Relaxed structures from a DFT study of the gas-phase reaction Al(CH3)3 + Si(NH2)4 → Al(NHSi(NH2)3)(CH3)2 + CH4; second reactant: a molecular model of an amino group, surface modeled: silicon nitride

They can include metastable forms and fragments. Learned potentials proposed many of the starting structures.

The reactants' complex (1 Al, 3 C, 17 H, 4 N and 1 Si atoms, singlet), relaxed in ωB97X-D3(BJ):
26
pbc="F F F"
Al 0.638 1.301 -0.13
C 2.135 0.508 -1.164
H 2.797 1.323 -1.509
H 2.779 -0.173 -0.577
H 1.822 -0.027 -2.079
C 1.178 2.531 1.325
H 1.953 2.102 1.987
H 1.605 3.465 0.917
H 0.334 2.834 1.971
C -0.925 1.887 -1.202
H -1.172 1.216 -2.044
H -0.693 2.867 -1.658
H -1.843 2.045 -0.607
N 0.466 -2.333 -0.612
H 0.377 -3.22 -1.082
H 1.115 -1.718 -1.08
Si -0.828 -1.695 0.291
N -0.067 -0.255 1.035
H -0.713 0.201 1.676
H 0.748 -0.52 1.584
N -2.265 -1.037 -0.346
H -2.248 -0.146 -0.818
H -2.977 -1.647 -0.717
N -1.327 -2.948 1.329
H -0.686 -3.636 1.687
H -2.202 -2.923 1.824
